Relaxed point defects in Ti2ON2 (P1)

Each is one defect in a periodic cell, named by the atoms that it adds and removes. Nearby atoms may have rearranged, and its site needn't be the most stable one. Unless it was free, the lattice is the bulk crystal's, which may come from another functional.

Pd in place of one Ti atom (N32O16PdTi31, charge +2), loosely relaxed in r2SCAN:
80
Lattice="-5.418 3.8463 -6.6824 5.4135 -3.8564 -6.685 -5.44 -7.7077 -0.0018" pbc="T T T"
O -3.152 -4.782 -12.25
O -0.463 -1.498 -12.055
Ti -5.195 -5.066 -11.923
N -4.615 -6.941 -11.695
Ti -4.965 -2.201 -10.481
N -1.863 0.119 -10.484
N -1.844 -6.213 -10.438
O -2.855 -2.334 -10.358
Ti 0.063 -0.435 -10.352
Ti -2.673 -4.355 -10.271
N -4.714 -4.173 -10.253
O -0.745 -3.832 -10.253
N 1.255 -2.097 -10.137
Ti -8.086 -5.829 -10.011
N -4.448 -7.044 -8.984
O -1.928 -8.885 -8.928
O -4.661 -1.209 -8.887
Ti -2.602 -0.888 -8.924
N 1.196 -4.842 -8.76
Ti -2.581 -6.868 -8.688
N -6.883 -4.827 -8.726
Ti -7.755 -3.114 -8.673
Ti 0.362 -3.037 -8.668
O -0.754 -1.301 -8.575
Ti -4.953 -5.114 -8.372
N -2.878 -4.934 -8.393
N -3.135 0.857 -8.307
N -0.426 -7.07 -7.711
O -0.183 -9.726 -7.203
Ti -4.903 -7.996 -7.235
O -0.741 -3.968 -7.164
O -2.89 -1.89 -7.16
Ti -7.581 -0.285 -7.247
O -8.848 -4.008 -7.129
N 1.226 -2.261 -7.099
N -6.884 -2.233 -7.075
Ti -2.297 -9.499 -6.982
Ti -7.625 -5.659 -6.976
Ti 0.6 -5.507 -6.999
N -3.055 -7.637 -6.867
N -4.697 -3.77 -6.862
Ti -4.999 -1.773 -6.931
N -5.717 -6.233 -6.784
N 2.43 -6.239 -6.777
N 3.42 -3.796 -6.835
N -5.712 0.124 -6.802
Ti -2.706 -3.833 -6.704
Ti -5.409 3.811 -6.707
N -0.299 -7.223 -6.416
Ti -8.037 -2.921 -5.553
O -0.45 -0.901 -5.578
N -3.01 0.784 -5.643
Ti 0.034 -2.92 -5.53
O -3.18 -5.238 -5.38
Ti -5.231 -4.951 -5.391
Ti 2.921 -4.957 -5.342
Pd -2.15 -7.049 -5.193
N 0.916 -4.709 -5.186
N -7.149 -4.641 -5.23
Ti -2.432 -1.102 -5.217
N -1.734 -9.066 -5.078
N -4.439 -1.361 -5.054
Ti -4.89 0.627 -5.084
N -1.889 -3.054 -4.994
Ti -2.296 1.576 -3.949
N 0.796 -2.371 -3.798
O -5.596 -6.219 -3.736
Ti -2.641 -4.286 -3.629
N -4.641 -3.737 -3.64
Ti 0.065 -0.556 -3.568
N -1.436 -5.983 -3.501
Ti -5.303 -1.906 -3.471
N -1.98 -0.379 -3.481
O -3.566 -7.756 -3.29
Ti -5.311 -4.945 -2.304
N -1.729 -3.215 -2.286
O -3.45 -5.205 -1.884
Ti 0.252 -2.977 -1.939
Ti -2.22 -1.301 -1.683
N -0.164 -1.114 -1.67

Pd in place of one Ti atom (N32O16PdTi31, charge +4), loosely relaxed in r2SCAN:
80
Lattice="-5.418 3.8463 -6.6824 5.4135 -3.8564 -6.685 -5.44 -7.7077 -0.0018" pbc="T T T"
O -3.173 -4.793 -12.289
O -0.417 -1.49 -12.068
Ti -2.436 -1.097 -11.985
Ti -5.085 -5.209 -11.912
N -4.579 -6.958 -11.658
Ti -4.936 -2.204 -10.472
N -1.843 0.105 -10.483
N -1.849 -6.206 -10.445
O -2.827 -2.326 -10.356
Ti -2.66 -4.342 -10.252
N -4.694 -4.161 -10.268
O -0.721 -3.838 -10.267
Ti 0.084 -0.47 -10.304
N 1.279 -2.086 -10.118
Ti -8.056 -5.842 -10.019
N -4.502 -7.036 -8.971
O -1.824 -8.805 -8.89
O -4.643 -1.215 -8.89
Ti -2.593 -0.897 -8.909
Ti -2.617 -6.878 -8.733
N 1.209 -4.854 -8.744
N -6.88 -4.834 -8.73
Ti -7.722 -3.106 -8.66
Ti 0.37 -3.045 -8.623
O -0.744 -1.32 -8.577
Ti -5.123 0.861 -8.623
Ti -4.957 -5.107 -8.381
N -2.871 -4.943 -8.399
N -3.116 0.849 -8.298
N -0.86 -6.677 -7.508
Ti -4.949 -7.991 -7.228
O -0.743 -3.911 -7.173
Ti -7.553 -0.306 -7.249
O -0.14 -9.626 -7.138
O -8.828 -3.988 -7.147
N 1.256 -2.3 -7.091
N -6.85 -2.242 -7.082
O -2.873 -1.888 -7.147
Ti -2.277 -9.484 -6.954
Ti -7.624 -5.662 -6.977
Ti 0.748 -5.483 -6.981
N -4.677 -3.768 -6.87
Ti -4.96 -1.777 -6.926
N -3.129 -7.681 -6.826
N 2.442 -6.269 -6.765
N -5.719 -6.225 -6.774
N 3.468 -3.796 -6.842
N -5.69 0.115 -6.8
Ti -2.679 -3.828 -6.694
Ti -5.399 3.792 -6.719
N -0.775 -6.696 -6.293
Ti -7.983 -2.936 -5.568
O -0.453 -0.917 -5.573
N -2.998 0.779 -5.629
Ti 0.054 -2.926 -5.545
O -3.205 -5.238 -5.35
Ti -5.218 -4.938 -5.414
N 0.977 -4.685 -5.202
N -7.147 -4.643 -5.223
Ti -2.425 -1.115 -5.21
N -1.689 -9.042 -5.07
Pd -2.287 -7.094 -5.096
Ti -4.885 0.613 -5.083
N -1.886 -3.062 -4.987
N -4.427 -1.384 -5.046
Ti -2.312 1.576 -3.966
O -5.559 -6.262 -3.775
N 0.819 -2.383 -3.792
Ti -2.62 -4.281 -3.616
N -4.674 -3.753 -3.563
Ti 0.083 -0.588 -3.599
N -1.423 -5.978 -3.505
Ti -5.309 -1.894 -3.479
N -1.96 -0.381 -3.474
O -3.512 -7.747 -3.414
Ti -5.268 -5.087 -2.379
N -1.709 -3.207 -2.279
O -3.419 -5.233 -1.889
Ti -2.174 -1.302 -1.716
N -0.122 -1.098 -1.68

Pd in place of one Ti atom (N32O16PdTi31, charge -4), loosely relaxed in r2SCAN:
80
Lattice="-5.418 3.8463 -6.6824 5.4135 -3.8564 -6.685 -5.44 -7.7077 -0.0018" pbc="T T T"
O -3.13 -4.744 -12.243
O -0.371 -1.491 -12.119
Ti -5.144 -4.953 -11.92
N -4.567 -6.933 -11.707
N -1.899 -6.208 -10.476
N -1.762 -0.024 -10.472
O -2.906 -2.373 -10.436
Ti 0.094 -0.455 -10.358
Ti -2.688 -4.35 -10.258
N -4.669 -4.247 -10.176
O -0.74 -3.868 -10.221
N 1.272 -2.149 -10.138
N -4.421 -7.065 -8.982
O -1.955 -8.886 -8.921
O -4.632 -1.201 -8.891
Ti -2.619 -0.845 -8.911
Ti -2.453 -6.842 -8.653
N 1.248 -4.821 -8.723
Ti -7.767 -3.102 -8.658
N -6.79 -4.677 -8.581
Ti 0.38 -3.061 -8.642
Ti -5.089 0.866 -8.584
O -0.735 -1.325 -8.542
N -2.847 -4.936 -8.372
N -0.419 -6.857 -8.314
Ti -4.955 -5.147 -8.339
N -3.119 0.806 -8.203
Ti -4.852 -7.987 -7.299
Ti -7.56 -0.253 -7.259
O -0.158 -9.62 -7.207
O -8.85 -3.984 -7.168
O -0.74 -3.976 -7.174
N 1.274 -2.228 -7.168
O -2.878 -1.928 -7.169
Ti -7.595 -5.652 -7.085
N -6.884 -2.204 -7.063
Ti 0.577 -5.674 -6.966
Ti -2.248 -9.469 -6.92
N 3.486 -3.779 -6.872
Ti -4.979 -1.768 -6.934
N -2.989 -7.578 -6.799
N -5.693 -6.276 -6.789
N 2.43 -6.239 -6.77
N -4.682 -3.777 -6.82
N -5.71 0.112 -6.771
Ti -10.822 -3.857 -6.697
Ti -2.727 -3.875 -6.682
N -0.288 -6.913 -5.648
Ti -8.04 -2.908 -5.559
Ti 0.029 -2.902 -5.606
O -0.467 -0.925 -5.645
N -2.991 0.769 -5.613
O -3.15 -5.353 -5.39
Ti -5.236 -4.974 -5.348
Ti 2.914 -4.85 -5.307
N 0.959 -4.656 -5.274
N -7.146 -4.634 -5.261
Ti -2.441 -1.121 -5.202
N -1.603 -9.043 -5.097
Ti -4.857 0.582 -5.062
Ti -2.205 -7.19 -5.026
N -1.946 -3.091 -5.012
N -4.422 -1.373 -5.04
Pd 2.267 -2.197 -4.219
Ti 0.414 -6.123 -3.975
Ti -2.278 1.566 -3.968
N -4.586 -3.764 -3.802
O -5.651 -6.187 -3.749
N 0.335 -2.548 -3.744
Ti -2.618 -4.293 -3.635
Ti 0.125 -0.584 -3.573
O -3.525 -7.478 -3.455
N -1.937 -0.399 -3.486
N -1.437 -5.936 -3.449
Ti -5.348 -1.994 -3.335
Ti -5.344 -4.752 -2.268
N -1.765 -3.176 -2.256
O -3.476 -5.105 -1.855
Ti -2.209 -1.296 -1.682
N -0.079 -1.068 -1.679

Pd in place of one Ti atom (N32O16PdTi31, charge -1, atomic moments summing to 0.9 μB), loosely relaxed in r2SCAN:
80
Lattice="-5.418 3.8463 -6.6824 5.4135 -3.8564 -6.685 -5.44 -7.7077 -0.0018" pbc="T T T"
O -3.175 -4.765 -12.263
O -0.422 -1.493 -12.084
Ti -5.181 -4.975 -11.882
N -4.593 -6.944 -11.69
N -1.91 -6.209 -10.479
N -1.823 -0.023 -10.453
O -2.897 -2.384 -10.414
Ti -2.683 -4.37 -10.25
Ti 0.113 -0.456 -10.32
N -4.688 -4.257 -10.169
O -0.738 -3.871 -10.208
N 1.267 -2.134 -10.129
Pd -2.569 1.8 -10.032
N -4.448 -7.06 -8.973
O -1.957 -8.891 -8.906
O -4.639 -1.202 -8.897
Ti -2.623 -0.929 -8.936
N 1.24 -4.823 -8.71
Ti -2.455 -6.85 -8.648
N -6.807 -4.703 -8.608
Ti -7.769 -3.07 -8.625
Ti 0.381 -3.069 -8.639
O -0.741 -1.347 -8.546
N -2.849 -4.931 -8.369
N -0.437 -6.854 -8.302
Ti -4.934 -5.146 -8.322
N -3.111 0.847 -8.267
Ti -4.868 -7.977 -7.265
Ti -7.561 -0.266 -7.258
O -0.192 -9.618 -7.162
O -8.867 -3.983 -7.163
O -0.729 -4.002 -7.158
O -2.877 -1.914 -7.162
N -6.888 -2.219 -7.08
N 1.259 -2.235 -7.094
Ti 0.528 -5.663 -6.977
Ti -7.592 -5.636 -6.999
Ti -2.292 -9.471 -6.934
N 3.45 -3.791 -6.852
Ti -4.98 -1.763 -6.936
N -3.011 -7.571 -6.805
N -5.7 -6.261 -6.768
N 2.413 -6.26 -6.786
N -4.683 -3.773 -6.822
N -5.708 0.121 -6.792
Ti -10.85 -3.861 -6.683
Ti -2.714 -3.864 -6.683
N -0.308 -6.931 -5.636
Ti 0.032 -2.902 -5.561
O -0.464 -0.913 -5.611
N -2.997 0.778 -5.64
Ti -8.076 -2.903 -5.546
O -3.153 -5.334 -5.39
Ti 2.9 -4.961 -5.369
Ti -5.23 -4.951 -5.341
N -7.156 -4.633 -5.242
N 0.987 -4.642 -5.248
Ti -2.458 -1.116 -5.216
N -1.744 -9.051 -5.072
Ti -2.201 -7.122 -5.05
Ti -4.88 0.578 -5.072
N -1.9 -3.082 -5
N -4.427 -1.365 -5.043
Ti 0.405 -6.131 -3.957
Ti -2.283 1.573 -3.962
N -4.587 -3.759 -3.783
N 0.655 -2.401 -3.806
O -5.63 -6.191 -3.727
Ti -2.629 -4.293 -3.637
Ti 0.062 -0.523 -3.564
O -3.497 -7.625 -3.526
N -1.457 -5.949 -3.451
N -1.96 -0.391 -3.488
Ti -5.353 -1.995 -3.333
N -1.73 -3.19 -2.281
Ti -5.35 -4.755 -2.244
Ti 0.277 -2.97 -1.986
O -3.479 -5.138 -1.872
Ti -2.221 -1.291 -1.681
N -0.122 -1.074 -1.686

Pd in place of one Ti atom (N32O16PdTi31, charge +1, atomic moments summing to 0.8 μB), loosely relaxed in r2SCAN:
80
Lattice="-5.418 3.8463 -6.6824 5.4135 -3.8564 -6.685 -5.44 -7.7077 -0.0018" pbc="T T T"
O -3.131 -4.783 -12.238
O -0.466 -1.5 -12.05
Ti -5.203 -5.008 -11.975
N -4.622 -6.923 -11.703
Ti -4.981 -2.202 -10.469
N -1.863 0.116 -10.479
N -1.843 -6.22 -10.439
Ti 0.064 -0.415 -10.356
Ti -2.677 -4.352 -10.272
N -4.721 -4.162 -10.269
O -2.858 -2.333 -10.346
O -0.747 -3.836 -10.244
N 1.253 -2.092 -10.137
Ti -8.081 -5.817 -10.013
N -4.453 -7.041 -8.982
O -1.935 -8.901 -8.938
O -4.659 -1.213 -8.876
Ti -2.599 -0.884 -8.92
N 1.209 -4.835 -8.757
Ti -2.549 -6.865 -8.679
N -6.877 -4.823 -8.724
Ti -7.755 -3.109 -8.669
Ti 0.366 -3.034 -8.662
O -0.757 -1.305 -8.572
Ti -5.166 0.865 -8.614
Ti -4.953 -5.124 -8.377
N -2.881 -4.923 -8.401
N -3.134 0.861 -8.304
N -0.444 -7.062 -7.843
O -0.197 -9.744 -7.224
Ti -4.892 -7.986 -7.245
O -0.737 -3.971 -7.166
O -2.889 -1.887 -7.151
Ti -7.571 -0.282 -7.246
O -8.846 -4.018 -7.11
N 1.228 -2.26 -7.095
N -6.884 -2.233 -7.067
Ti -2.296 -9.483 -6.96
Ti -7.627 -5.661 -6.971
Ti 0.602 -5.536 -7.005
N -3.057 -7.629 -6.872
N -4.697 -3.769 -6.866
Ti -4.997 -1.775 -6.913
N -5.72 -6.234 -6.788
N 2.456 -6.237 -6.776
N 3.413 -3.794 -6.823
N -5.707 0.123 -6.792
Ti -2.704 -3.838 -6.708
Ti -5.413 3.811 -6.7
N -0.216 -7.258 -6.53
O -0.45 -0.903 -5.578
N -3.012 0.78 -5.64
Ti -8.047 -2.92 -5.547
Ti 0.031 -2.919 -5.528
O -3.176 -5.231 -5.396
Ti -5.23 -4.952 -5.391
Ti 2.92 -4.956 -5.341
Pd -2.192 -7.034 -5.187
N 0.901 -4.733 -5.193
N -7.146 -4.643 -5.226
Ti -2.433 -1.105 -5.213
N -1.735 -9.055 -5.07
Ti -4.89 0.621 -5.068
N -1.884 -3.056 -4.992
N -4.438 -1.363 -5.035
Ti -2.293 1.576 -3.947
O -5.593 -6.221 -3.753
N 0.795 -2.378 -3.798
N -4.63 -3.747 -3.68
Ti -2.636 -4.294 -3.632
Ti 0.059 -0.555 -3.567
N -1.454 -5.972 -3.478
N -1.977 -0.378 -3.477
Ti -5.307 -1.931 -3.438
O -3.605 -7.786 -3.194
Ti -5.312 -4.922 -2.305
N -1.724 -3.22 -2.286
O -3.458 -5.191 -1.874
Ti -2.218 -1.302 -1.674
N -0.173 -1.125 -1.657

Pd in place of one Ti atom (N32O16PdTi31, charge +3, atomic moments summing to 0.7 μB), loosely relaxed in r2SCAN:
80
Lattice="-5.418 3.8463 -6.6824 5.4135 -3.8564 -6.685 -5.44 -7.7077 -0.0018" pbc="T T T"
O -3.158 -4.776 -12.266
O -0.431 -1.483 -12.061
Ti -5.144 -5.123 -11.922
N -4.605 -6.926 -11.671
Ti -4.953 -2.205 -10.479
N -1.847 0.114 -10.477
N -1.841 -6.205 -10.434
O -2.839 -2.328 -10.36
Ti -2.665 -4.341 -10.262
N -4.707 -4.169 -10.261
O -0.729 -3.829 -10.263
Ti 0.08 -0.446 -10.322
N 1.269 -2.089 -10.125
Ti -8.068 -5.832 -10.006
N -4.46 -7.038 -8.97
O -1.885 -8.854 -8.914
O -4.649 -1.211 -8.891
Ti -2.599 -0.889 -8.915
Ti -2.575 -6.851 -8.686
N -6.879 -4.826 -8.722
N 1.201 -4.845 -8.746
Ti -7.743 -3.107 -8.663
Ti 0.364 -3.03 -8.645
O -0.748 -1.307 -8.575
Ti -5.145 0.867 -8.617
Ti -4.95 -5.111 -8.375
N -2.872 -4.923 -8.396
N -3.125 0.855 -8.298
N -0.632 -6.922 -7.584
O -0.162 -9.667 -7.17
Ti -4.922 -7.989 -7.231
O -0.736 -3.946 -7.162
O -2.878 -1.887 -7.153
Ti -7.565 -0.289 -7.248
O -8.837 -3.991 -7.129
N 1.239 -2.275 -7.095
N -6.869 -2.232 -7.075
Ti -2.291 -9.491 -6.967
Ti -7.621 -5.656 -6.969
Ti 0.679 -5.482 -6.992
N -4.686 -3.766 -6.86
Ti -4.977 -1.773 -6.931
N -3.09 -7.656 -6.841
N -5.714 -6.224 -6.774
N 2.44 -6.244 -6.771
N 3.448 -3.792 -6.836
N -5.699 0.123 -6.799
Ti -2.687 -3.829 -6.695
Ti -5.404 3.813 -6.712
N -0.503 -7.051 -6.323
Ti -8.013 -2.92 -5.555
O -0.445 -0.904 -5.571
N -3.002 0.783 -5.635
Ti 0.042 -2.918 -5.53
O -3.18 -5.237 -5.367
Ti -5.218 -4.935 -5.401
Ti 2.956 -4.949 -5.32
N 0.949 -4.694 -5.196
N -7.144 -4.636 -5.222
Ti -2.421 -1.102 -5.213
N -1.716 -9.07 -5.066
Pd -2.212 -7.084 -5.143
N -4.427 -1.365 -5.055
Ti -4.885 0.627 -5.084
N -1.882 -3.054 -4.986
Ti -2.303 1.582 -3.951
N 0.809 -2.374 -3.79
O -5.567 -6.227 -3.735
Ti -2.629 -4.281 -3.622
N -4.653 -3.735 -3.607
Ti 0.081 -0.568 -3.576
N -1.425 -5.978 -3.497
Ti -5.304 -1.889 -3.486
N -1.966 -0.371 -3.475
O -3.54 -7.745 -3.343
Ti -5.299 -5 -2.346
N -1.717 -3.206 -2.284
O -3.44 -5.21 -1.884
Ti -2.193 -1.297 -1.696
N -0.141 -1.102 -1.669

Pd in place of one Ti atom (N32O16PdTi31, charge -3, atomic moments summing to 0.9 μB), loosely relaxed in r2SCAN:
80
Lattice="-5.418 3.8463 -6.6824 5.4135 -3.8564 -6.685 -5.44 -7.7077 -0.0018" pbc="T T T"
O -3.123 -4.795 -12.234
O -0.432 -1.509 -12.089
Ti -5.234 -5.053 -11.848
N -4.577 -6.994 -11.702
N -1.902 -6.219 -10.493
N -1.857 0.047 -10.459
O -2.892 -2.385 -10.43
Ti -2.667 -4.399 -10.276
Ti 0.084 -0.46 -10.321
O -0.746 -3.873 -10.217
Ti -8.069 -5.789 -10.073
N -4.694 -4.265 -10.14
N 1.256 -2.129 -10.148
N -4.463 -7.048 -8.995
O -1.936 -8.91 -8.932
O -4.623 -1.201 -8.922
Ti -2.625 -0.891 -8.935
N -6.884 -4.817 -8.735
N 1.253 -4.809 -8.716
Ti -7.745 -3.067 -8.731
Ti -2.446 -6.848 -8.579
Ti 0.392 -3.072 -8.628
O -0.751 -1.327 -8.571
Ti -4.941 -5.154 -8.361
N -2.864 -4.937 -8.368
N -0.431 -6.847 -8.325
N -3.13 0.86 -8.31
Ti -4.844 -7.968 -7.268
Ti -7.566 -0.277 -7.269
O -0.183 -9.641 -7.172
O -8.848 -3.998 -7.174
O -0.737 -3.93 -7.199
O -2.882 -1.911 -7.162
N -6.886 -2.222 -7.106
N 1.258 -2.238 -7.091
Ti -7.63 -5.644 -7.012
Ti 0.527 -5.642 -6.96
Ti -4.977 -1.773 -6.957
Ti -2.26 -9.462 -6.878
N -3.023 -7.6 -6.867
N -4.719 -3.757 -6.881
N 3.452 -3.787 -6.851
N -5.74 -6.248 -6.794
N 2.48 -6.246 -6.788
N -5.698 0.126 -6.819
Ti -2.737 -3.896 -6.67
Ti -5.401 3.824 -6.707
N 0.141 -7.091 -5.756
N -3.005 0.767 -5.652
Ti -8.08 -2.904 -5.572
Ti 0.053 -2.9 -5.58
O -0.452 -0.907 -5.586
Pd -1.799 -6.57 -5.478
O -3.341 -5.253 -5.367
Ti 2.924 -4.953 -5.365
Ti -5.279 -4.94 -5.373
N 0.988 -4.615 -5.271
N -7.197 -4.645 -5.242
Ti -2.468 -1.12 -5.222
N -4.435 -1.367 -5.054
Ti -4.873 0.575 -5.077
N -1.73 -9.218 -5.046
N -1.888 -3.091 -5.004
Ti 0.444 -6.189 -3.995
Ti -2.28 1.572 -3.957
O -5.622 -6.2 -3.761
N -4.613 -3.74 -3.78
N 0.801 -2.358 -3.82
Ti -2.648 -4.288 -3.645
Ti 0.07 -0.526 -3.584
N -1.41 -5.899 -3.486
N -1.969 -0.387 -3.496
O -3.569 -7.764 -3.279
Ti -5.382 -2.001 -3.322
Ti -5.364 -4.746 -2.257
N -1.726 -3.203 -2.302
Ti 0.267 -2.997 -1.985
O -3.476 -5.158 -1.896
Ti -2.223 -1.293 -1.674
N -0.15 -1.114 -1.672

Co in place of one Ti atom (CoN32O16Ti31, charge -1, atomic moments summing to 2 μB), loosely relaxed in r2SCAN:
80
Lattice="-5.418 3.8463 -6.6824 5.4135 -3.8564 -6.685 -5.44 -7.7077 -0.0018" pbc="T T T"
O -3.163 -4.777 -12.263
O -0.427 -1.502 -12.091
Ti -5.2 -4.991 -11.881
N -4.591 -6.958 -11.698
N -1.908 -6.225 -10.485
N -1.831 0.017 -10.474
O -2.889 -2.397 -10.442
Ti -2.676 -4.385 -10.262
Ti 0.107 -0.464 -10.332
N -4.687 -4.262 -10.168
O -0.736 -3.884 -10.212
N 1.264 -2.141 -10.14
Co -2.521 1.737 -10.036
N -4.445 -7.064 -8.975
Ti -2.608 -0.917 -8.96
O -1.959 -8.901 -8.906
O -4.626 -1.193 -8.923
Ti -2.453 -6.858 -8.653
N -6.892 -4.805 -8.714
N 1.243 -4.826 -8.717
Ti -7.775 -3.102 -8.661
Ti 0.384 -3.081 -8.64
O -0.734 -1.337 -8.558
Ti -4.951 -5.151 -8.352
N -2.856 -4.948 -8.372
N -0.434 -6.856 -8.309
N -3.08 0.845 -8.332
Ti -4.87 -7.984 -7.272
Ti -7.55 -0.283 -7.276
O -8.865 -3.989 -7.176
O -0.721 -4 -7.162
O -2.875 -1.926 -7.179
O -0.201 -9.611 -7.145
N -6.881 -2.233 -7.106
N 1.259 -2.243 -7.09
Ti 0.533 -5.674 -6.986
Ti -7.604 -5.649 -7.028
Ti -4.971 -1.764 -6.959
Ti -2.289 -9.486 -6.912
N -4.687 -3.786 -6.852
N 3.456 -3.8 -6.859
N -3.005 -7.592 -6.794
N -5.709 -6.264 -6.788
N 2.42 -6.27 -6.797
N -5.692 0.116 -6.815
Ti -2.707 -3.864 -6.696
Ti -5.407 3.836 -6.688
N -2.996 0.771 -5.66
N -0.308 -6.957 -5.642
Ti -8.073 -2.908 -5.565
O -0.452 -0.913 -5.599
Ti 0.064 -2.905 -5.537
O -3.145 -5.329 -5.398
Ti -5.236 -4.953 -5.363
Ti 2.905 -4.981 -5.371
N 0.985 -4.652 -5.252
N -7.156 -4.638 -5.259
Ti -2.447 -1.12 -5.217
N -4.424 -1.373 -5.057
Ti -4.874 0.565 -5.087
N -1.767 -9.091 -4.995
Ti -2.219 -7.139 -5.035
N -1.876 -3.086 -5.003
Ti 0.408 -6.149 -3.969
Ti -2.284 1.57 -3.972
N -4.585 -3.765 -3.792
N 0.812 -2.342 -3.808
O -5.644 -6.184 -3.735
Ti -2.628 -4.301 -3.648
Ti 0.097 -0.507 -3.581
O -3.505 -7.56 -3.549
N -1.448 -5.959 -3.452
N -1.957 -0.396 -3.496
Ti -5.35 -2.002 -3.342
Ti -5.353 -4.761 -2.253
N -1.711 -3.198 -2.297
Ti 0.303 -2.967 -2.029
O -3.479 -5.148 -1.882
Ti -2.21 -1.296 -1.693
N -0.117 -1.078 -1.705

Co in place of one Ti atom (CoN32O16Ti31, charge +1, atomic moments summing to 2 μB), loosely relaxed in r2SCAN:
80
Lattice="-5.418 3.8463 -6.6824 5.4135 -3.8564 -6.685 -5.44 -7.7077 -0.0018" pbc="T T T"
Ti -0.015 -0.016 -13.345
O -3.189 -4.779 -12.285
O -0.556 -1.421 -11.957
Ti -5.187 -4.984 -11.885
N -4.608 -6.954 -11.676
N -1.915 -6.23 -10.495
O -2.857 -2.351 -10.473
Ti -2.647 -4.414 -10.266
Ti 0.154 -0.447 -10.259
N -4.673 -4.239 -10.186
O -0.734 -3.883 -10.223
N 1.286 -2.119 -10.162
N -1.813 0.402 -9.815
N -4.418 -7.071 -8.958
O -1.955 -8.895 -8.931
Ti -2.672 -1.256 -8.893
O -4.64 -1.182 -8.86
Ti -2.443 -6.865 -8.653
N 1.233 -4.848 -8.731
N -6.84 -4.718 -8.651
Ti 0.409 -3.079 -8.658
Ti -7.781 -3.105 -8.636
O -0.722 -1.43 -8.612
N -2.484 0.639 -8.641
N -2.836 -4.931 -8.388
N -0.433 -6.863 -8.309
Ti -4.934 -5.126 -8.35
Ti -4.856 -7.996 -7.256
Ti -7.593 -0.319 -7.257
O -0.196 -9.643 -7.171
O -8.886 -3.998 -7.163
O -0.718 -4.007 -7.167
N -6.895 -2.218 -7.076
N 1.259 -2.243 -7.093
O -2.867 -1.946 -7.142
Ti -7.54 -5.643 -7.006
Ti 0.464 -5.647 -7.006
Ti -2.285 -9.485 -6.943
N 3.43 -3.805 -6.88
Ti -5.008 -1.778 -6.914
N -3.009 -7.586 -6.812
N -5.671 -6.25 -6.787
N 2.396 -6.267 -6.808
N -4.672 -3.774 -6.84
N -5.722 0.154 -6.818
Ti -2.703 -3.921 -6.673
N -3.006 0.781 -5.742
N -0.313 -6.942 -5.644
Ti -8.097 -2.92 -5.558
O -0.461 -0.907 -5.609
Ti 2.85 -5.06 -5.479
Ti 0.062 -2.903 -5.538
O -3.142 -5.348 -5.4
Ti -5.224 -4.96 -5.357
N -7.14 -4.641 -5.281
N 0.973 -4.647 -5.246
Ti -2.441 -1.111 -5.215
N -1.756 -9.096 -5.073
Ti -2.205 -7.16 -5.071
N -4.431 -1.348 -5.054
Ti -4.886 0.578 -5.112
N -1.89 -3.081 -5.004
Ti 0.36 -6.138 -3.979
Ti -2.268 1.587 -3.993
N -4.578 -3.769 -3.796
N 0.753 -2.372 -3.792
O -5.624 -6.196 -3.737
Ti -2.646 -4.306 -3.674
O -3.492 -7.635 -3.557
Ti 0.079 -0.541 -3.562
Co -2.66 -9.533 -3.455
N -1.469 -5.96 -3.457
N -1.967 -0.374 -3.503
Ti -5.345 -2.008 -3.354
Ti -5.352 -4.765 -2.256
N -1.724 -3.197 -2.303
Ti 0.139 -3.005 -2.046
O -3.468 -5.124 -1.875
Ti -2.229 -1.265 -1.707
N -0.131 -1.103 -1.672

Co in place of one Ti atom (CoN32O16Ti31, charge +3, atomic moments summing to 1.7 μB), loosely relaxed in r2SCAN:
80
Lattice="-5.418 3.8463 -6.6824 5.4135 -3.8564 -6.685 -5.44 -7.7077 -0.0018" pbc="T T T"
O -3.142 -4.765 -12.257
O -0.522 -1.405 -11.973
Ti -5.007 -4.967 -11.895
N -4.519 -6.954 -11.697
N -1.803 0.83 -10.905
N -1.905 -6.211 -10.455
O -2.837 -2.196 -10.381
Ti 0.281 -0.501 -10.317
Ti -2.62 -4.37 -10.215
N -4.629 -4.216 -10.168
O -0.741 -3.85 -10.224
N 1.302 -2.112 -10.149
Co -8.254 -5.688 -9.833
O -1.949 -8.944 -8.918
N -4.396 -7.052 -8.944
O -4.689 -1.244 -8.851
O -0.782 -1.216 -8.751
Ti -2.707 -1.026 -8.796
N -6.874 -4.799 -8.7
N 1.219 -4.826 -8.715
Ti 0.343 -3.118 -8.658
Ti -2.425 -6.84 -8.63
Ti -7.752 -3.095 -8.609
N -2.83 -4.948 -8.356
N -3.057 0.815 -8.398
N -0.421 -6.889 -8.295
Ti -4.945 -5.156 -8.349
Ti -4.862 -7.986 -7.26
Ti -7.552 -0.278 -7.278
O -8.858 -4 -7.174
O -0.735 -3.992 -7.187
O -2.847 -1.902 -7.172
Ti -2.332 -9.554 -7.109
O -0.23 -9.618 -7.097
N -6.882 -2.231 -7.085
N 1.211 -2.244 -7.147
Ti -7.584 -5.693 -7.018
Ti 0.46 -5.68 -6.995
N 3.434 -3.825 -6.917
Ti -5.021 -1.787 -6.92
N -5.698 -6.261 -6.788
N 2.386 -6.277 -6.797
N -4.658 -3.786 -6.834
N -5.712 0.151 -6.793
N -2.973 -7.71 -6.723
Ti -10.847 -3.859 -6.686
Ti -2.708 -3.887 -6.678
N -2.998 0.754 -5.667
N -0.389 -7.02 -5.603
O -0.465 -0.923 -5.609
Ti 2.849 -5.039 -5.47
Ti -8.041 -2.95 -5.548
Ti 0.047 -2.911 -5.547
O -3.129 -5.37 -5.405
Ti -5.244 -4.962 -5.348
N -7.143 -4.659 -5.251
N 0.941 -4.677 -5.261
Ti -2.448 -1.12 -5.201
Ti -4.882 0.576 -5.102
Ti -2.265 -7.007 -5.026
N -1.883 -3.096 -5.017
N -4.434 -1.36 -5.047
N -1.699 -9.635 -4.835
Ti -2.253 1.552 -3.991
Ti 0.378 -6.124 -3.948
N -4.575 -3.782 -3.787
N 0.794 -2.365 -3.806
O -5.59 -6.216 -3.74
O -3.433 -7.718 -3.578
Ti -2.617 -4.276 -3.617
Ti 0.056 -0.524 -3.587
N -1.959 -0.399 -3.493
N -1.476 -5.938 -3.44
Ti -5.334 -2.02 -3.357
N -1.71 -3.197 -2.289
Ti -5.317 -4.78 -2.244
Ti 0.279 -2.983 -1.991
O -3.474 -5.161 -1.857
Ti -2.219 -1.291 -1.716
N -0.106 -1.081 -1.698
